Relaxed structures: P3221 SiO2(01-11) on P4/mmm K2PdCl4(001)

3 cells of SiO2(01-11) on 2 of K2PdCl4(001), with [1-101] along [110]; the film is strained by +2.4% and −4.2% in the plane and +0.7% along its normal. The learned potential PET-MAD placed the film on the substrate, for up to three pairs of terminations. DFT then relaxed up to 6 Å on each side of the interface, with the rest of the substrate held and the rest of the film rigid, and the same atoms of each slab alone.

The interface (40 Cl, 20 K, 108 O, 10 Pd and 54 Si atoms), relaxed in r2SCAN+rVV10:
232
Lattice="7.0043 7.0043 0 -7.0043 7.0043 0 0 0 56" pbc="T T F"
K 0.012 3.504 7.564
K 0.012 10.508 7.564
Cl -1.647 8.635 9.248
Cl 5.358 8.635 9.248
Cl -5.363 5.364 9.275
Cl -1.645 5.363 9.263
Cl 1.641 5.364 9.275
Cl 5.36 5.363 9.263
Pd -0.002 7.001 9.305
Pd 7.002 7.001 9.305
Cl -5.365 8.639 9.268
Cl 1.639 8.639 9.268
K -3.5 7.006 11.229
K 3.504 7.006 11.229
K -0.003 3.503 11.335
K -0.003 10.508 11.335
Pd 0 0 13.301
Cl -1.637 1.637 13.301
Cl 1.637 1.637 13.301
Cl -5.367 5.367 13.301
Cl -1.637 5.367 13.301
Cl 1.637 5.367 13.301
Cl 5.367 5.367 13.301
Pd 0 7.004 13.301
Cl -1.637 8.641 13.301
Cl 1.637 8.641 13.301
K 0 3.502 15.307
K -3.502 7.004 15.307
K 3.502 7.004 15.307
K 0 10.506 15.307
Pd 0 0 17.312
Cl -1.637 1.637 17.312
Cl 1.637 1.637 17.312
Cl -5.367 5.367 17.312
Cl -1.637 5.367 17.312
Cl 1.637 5.367 17.312
Cl 5.367 5.367 17.312
Pd 0 7.004 17.312
Cl -1.637 8.641 17.312
Cl 1.637 8.641 17.312
K 0 3.502 19.318
K -3.502 7.004 19.318
K 3.502 7.004 19.318
K 0 10.506 19.318
Pd 0 0 21.323
Cl -1.637 1.637 21.323
Cl 1.637 1.637 21.323
Cl -5.367 5.367 21.323
Cl -1.637 5.367 21.323
Cl 1.637 5.367 21.323
Cl 5.367 5.367 21.323
Pd 0 7.004 21.323
Cl -1.637 8.641 21.323
Cl 1.637 8.641 21.323
K 3.524 6.992 23.326
K 0.091 3.494 23.444
K -3.513 6.979 23.351
K 0.087 10.542 23.423
Cl -1.567 8.615 25.2
Cl -1.532 1.661 25.334
Pd 0.042 6.964 25.349
Cl 1.666 8.614 25.335
Cl -1.546 12.39 25.323
Cl -1.586 5.32 25.369
Pd -6.91 7.018 25.41
Cl -5.281 5.383 25.506
Cl -5.28 8.653 25.544
Cl 1.639 5.309 25.573
K 3.595 7.061 27.023
K -3.185 7.059 27.19
O -1.565 6.975 29.295
O -4.445 5.773 29.471
O 3.414 6.463 29.489
O -2.13 4.032 30.155
Si 1.106 4.496 30.247
O 0.529 8.552 30.241
O 0.213 3.175 30.26
Si -0.48 7.239 30.345
O -3.935 8.345 30.268
O 5.272 8.342 30.275
Si -3.594 4.65 30.376
O 2.547 10.3 30.543
O 0.583 5.917 30.607
Si 4.289 7.049 30.605
O 2.546 4.001 30.681
Si -4.402 6.855 30.717
Si -1.3 2.788 30.775
O -2.064 10.221 30.787
Si -3.57 9.701 31.025
Si 1.154 9.732 31.102
O 5.342 5.912 31.307
O 0.262 11.108 31.252
Si -1.264 11.416 31.48
O -3.501 5.78 31.602
O -5.696 7.152 31.675
O -1.108 7.428 31.87
O 3.48 7.538 31.963
O -1.268 2.797 32.425
O -3.642 9.45 32.635
O 1.316 9.285 32.651
Si -5.813 7.083 33.289
Si -1.081 7.141 33.423
O -1.687 11.142 33.353
Si 3.521 7.157 33.504
O -3.963 4.065 33.63
O 0.672 4.105 33.56
Si -0.325 2.823 33.741
O 0.313 12.769 33.706
O 0.556 1.455 33.847
O 2.713 5.771 33.808
Si -2.612 9.716 33.832
O -1.967 5.871 33.893
Si 2.189 9.724 33.918
O -4.401 6.782 34.015
O 0.388 6.787 33.977
O 5.005 6.796 34.037
O -1.581 8.536 34.136
Si 1.21 5.442 34.296
Si -3.475 5.467 34.286
Si -1.136 12.501 34.309
O 3.093 8.455 34.364
O -1.159 2.985 35.136
O -3.493 9.989 35.136
O 1.176 9.989 35.136
O -3.497 5.181 35.886
O 1.173 5.181 35.886
O -1.162 12.185 35.886
Si -1.144 2.742 36.734
Si -3.479 9.746 36.734
Si 1.191 9.746 36.734
O -6.326 6.727 36.922
O -1.656 6.727 36.922
O 3.013 6.727 36.922
O -4.335 8.424 37.095
O 0.334 8.424 37.095
O 5.004 8.424 37.095
Si -2.567 5.413 37.182
Si 2.103 5.413 37.182
Si -0.232 12.418 37.182
O 0.333 2.399 37.268
O -2.002 9.403 37.268
O 2.668 9.403 37.268
O -1.662 4.095 37.446
O 3.007 4.095 37.446
O 0.673 11.099 37.446
Si -5.812 8.083 37.631
Si -1.143 8.083 37.631
Si 3.527 8.083 37.631
O -3.493 5.652 38.48
O 1.176 5.652 38.48
O -1.159 12.656 38.48
O -5.831 7.848 39.23
O -1.162 7.848 39.23
O 3.508 7.848 39.23
Si -3.479 5.409 40.078
Si 1.191 5.409 40.078
Si -1.144 12.413 40.078
O -1.656 2.39 40.267
O -3.991 9.394 40.267
O 0.679 9.394 40.267
O 0.334 4.086 40.439
O -2 11.091 40.439
O 2.669 11.091 40.439
Si -4.902 8.08 40.527
Si -0.232 8.08 40.527
Si 4.438 8.08 40.527
O -2.002 5.066 40.612
O 2.668 5.066 40.612
O 0.333 12.07 40.612
O -3.997 6.762 40.79
O 0.673 6.762 40.79
O 5.342 6.762 40.79
Si -1.143 3.746 40.976
Si 3.527 3.746 40.976
Si 1.192 10.75 40.976
O 1.176 1.314 41.825
O -1.159 8.319 41.825
O 3.511 8.319 41.825
O -1.162 3.511 42.575
O 3.508 3.511 42.575
O 1.173 10.515 42.575
Si -5.807 8.056 43.416
Si -1.137 8.056 43.416
Si 3.532 8.056 43.416
O -3.934 5.036 43.483
O 0.735 5.036 43.483
O -1.6 12.041 43.483
Si -0.197 3.767 43.833
O -6.673 6.75 43.763
O -2.003 6.75 43.763
O 2.666 6.75 43.763
Si -2.531 10.772 43.833
Si 2.138 10.772 43.833
O -4.332 7.712 43.955
O 0.337 7.712 43.955
O 5.007 7.712 43.955
O 0.674 2.409 44.197
O -1.661 9.414 44.197
O 3.009 9.414 44.197
Si -3.474 6.367 44.294
Si 1.196 6.367 44.294
Si 5.865 6.367 44.294
O -1.095 4.11 45.121
O 3.575 4.11 45.121
O 1.24 11.114 45.121
O -3.541 6.009 45.847
O 1.129 6.009 45.847
O 5.798 6.009 45.847
Si -1.237 3.823 46.699
Si 3.432 3.823 46.699
O -6.35 7.548 46.717
O -1.68 7.548 46.717
O 2.989 7.548 46.717
Si 1.097 10.827 46.699
O -2.09 2.419 46.78
O -4.425 9.424 46.78
O 0.245 9.424 46.78
Si 1.083 2.01 46.921
Si -1.252 9.015 46.921
Si 3.418 9.015 46.921
O 0.192 3.266 47.279
Si -2.802 6.371 47.29
Si 1.867 6.371 47.29
O -2.143 10.27 47.279
O 2.527 10.27 47.279
Si -0.468 13.375 47.29
O -1.832 5.035 47.511
O 2.837 5.035 47.511
O 0.502 12.039 47.511
O -3.676 6.901 48.424
O 0.994 6.901 48.424
O 5.663 6.901 48.424

The strained slab of P3221 SiO2(01-11) alone (108 O and 54 Si atoms), relaxed in r2SCAN+rVV10:
162
Lattice="7.0043 7.0043 0 -7.0043 7.0043 0 0 0 33.6" pbc="T T F"
O 0.319 5.754 7.449
O 3.283 6.837 7.362
O -5.833 6.402 7.488
O 2.641 3.998 8.133
O 0.863 8.348 8.25
Si 1.189 4.65 8.346
O -3.942 8.321 8.267
O 5.309 8.543 8.255
Si 4.308 7.232 8.422
O -2.02 10.207 8.36
O 0.321 3.295 8.534
Si -4.956 7.029 8.571
Si -1.134 11.493 8.593
Si 0.399 6.849 8.675
O 5.395 5.935 8.834
Si -3.561 9.77 8.794
O 2.724 10.233 8.766
O 0.33 10.987 8.816
Si 1.248 9.668 9.048
Si -1.066 2.729 9.102
O -1.959 4.105 9.241
O -3.884 5.918 9.315
Si -3.483 4.419 9.47
O 1.301 5.78 9.571
O -0.896 7.147 9.643
O 3.645 7.523 9.918
O -5.746 7.55 9.943
O -3.55 9.804 10.442
O 1.203 9.377 10.649
O -0.913 2.289 10.651
Si -1.034 7.084 11.254
O -3.905 4.132 11.356
Si -5.715 7.16 11.48
Si 3.693 7.167 11.458
O -1.571 11.119 11.522
O 0.816 4.07 11.625
O -1.922 5.778 11.684
Si -2.571 9.827 11.731
O -1.676 8.468 11.799
O 0.475 12.775 11.777
Si -0.035 2.724 11.915
O 2.805 5.884 11.89
Si 2.199 9.71 11.854
O -4.241 6.793 12.035
O 0.367 6.782 12.001
O 5.164 6.79 11.981
O 3.224 8.543 12.223
Si -3.364 5.503 12.302
Si 1.298 5.474 12.28
Si -1.02 12.449 12.289
O 0.862 1.448 12.353
O -1.05 2.991 13.13
O -3.385 9.995 13.13
O 1.284 9.995 13.13
O -3.389 5.187 13.881
O 1.281 5.187 13.881
O -1.054 12.191 13.881
Si -1.036 2.748 14.729
Si -3.371 9.752 14.729
Si 1.299 9.752 14.729
O -6.218 6.733 14.917
O -1.548 6.733 14.917
O 3.121 6.733 14.917
O -4.227 8.43 15.09
O 0.442 8.43 15.09
O 5.112 8.43 15.09
Si -2.459 5.419 15.177
Si 2.211 5.419 15.177
Si -0.124 12.424 15.177
O 0.441 2.405 15.263
O -1.894 9.409 15.263
O 2.776 9.409 15.263
O -1.554 4.101 15.441
O 3.115 4.101 15.441
O 0.781 11.105 15.441
Si -5.704 8.089 15.626
Si -1.035 8.089 15.626
Si 3.635 8.089 15.626
O -3.385 5.658 16.475
O 1.284 5.658 16.475
O -1.051 12.662 16.475
O -5.723 7.854 17.225
O -1.054 7.854 17.225
O 3.616 7.854 17.225
Si -3.371 5.415 18.073
Si 1.299 5.415 18.073
Si -1.036 12.419 18.073
O -1.548 2.396 18.261
O -3.883 9.4 18.261
O 0.787 9.4 18.261
O 0.442 4.093 18.434
O -1.892 11.097 18.434
O 2.777 11.097 18.434
Si -4.793 8.086 18.522
Si -0.124 8.086 18.522
Si 4.545 8.086 18.522
O -1.894 5.072 18.607
O 2.776 5.072 18.607
O 0.441 12.076 18.607
O -3.889 6.768 18.785
O 0.781 6.768 18.785
O 5.45 6.768 18.785
Si -1.035 3.752 18.971
Si 3.635 3.752 18.971
Si 1.3 10.756 18.971
O 1.284 1.321 19.819
O -1.051 8.325 19.819
O 3.619 8.325 19.819
O -1.054 3.517 20.57
O -3.389 10.521 20.57
O 1.281 10.521 20.57
Si -5.699 8.062 21.411
Si -1.029 8.062 21.411
Si 3.64 8.062 21.411
O -3.826 5.042 21.478
O 0.843 5.042 21.478
O -1.492 12.047 21.478
Si -0.089 3.773 21.828
O -6.565 6.756 21.758
O -1.895 6.756 21.758
O 2.774 6.756 21.758
Si -2.424 10.778 21.828
Si 2.246 10.778 21.828
O -4.224 7.718 21.95
O 0.445 7.718 21.95
O 5.115 7.718 21.95
O 0.782 2.416 22.192
O -1.553 9.42 22.192
O 3.117 9.42 22.192
Si -3.366 6.373 22.289
Si 1.304 6.373 22.289
Si 5.973 6.373 22.289
O -0.987 4.116 23.116
O 3.683 4.116 23.116
O 1.348 11.12 23.116
O -3.433 6.015 23.842
O 1.237 6.015 23.842
O 5.906 6.015 23.842
Si -1.129 3.829 24.694
Si 3.54 3.829 24.694
O -6.242 7.554 24.712
O -1.572 7.554 24.712
O 3.097 7.554 24.712
Si 1.205 10.833 24.694
O -1.982 2.425 24.775
O -4.316 9.43 24.775
O 0.353 9.43 24.775
Si 1.191 2.017 24.916
Si -1.144 9.021 24.916
Si 3.526 9.021 24.916
O 0.3 3.272 25.274
Si -2.694 6.377 25.284
Si 1.975 6.377 25.284
O -2.035 10.276 25.274
O 2.635 10.276 25.274
Si -0.36 13.381 25.284
O -1.724 5.041 25.505
O 2.945 5.041 25.505
O 0.611 12.045 25.505
O -3.568 6.907 26.419
O 1.102 6.907 26.419
O 5.771 6.907 26.419
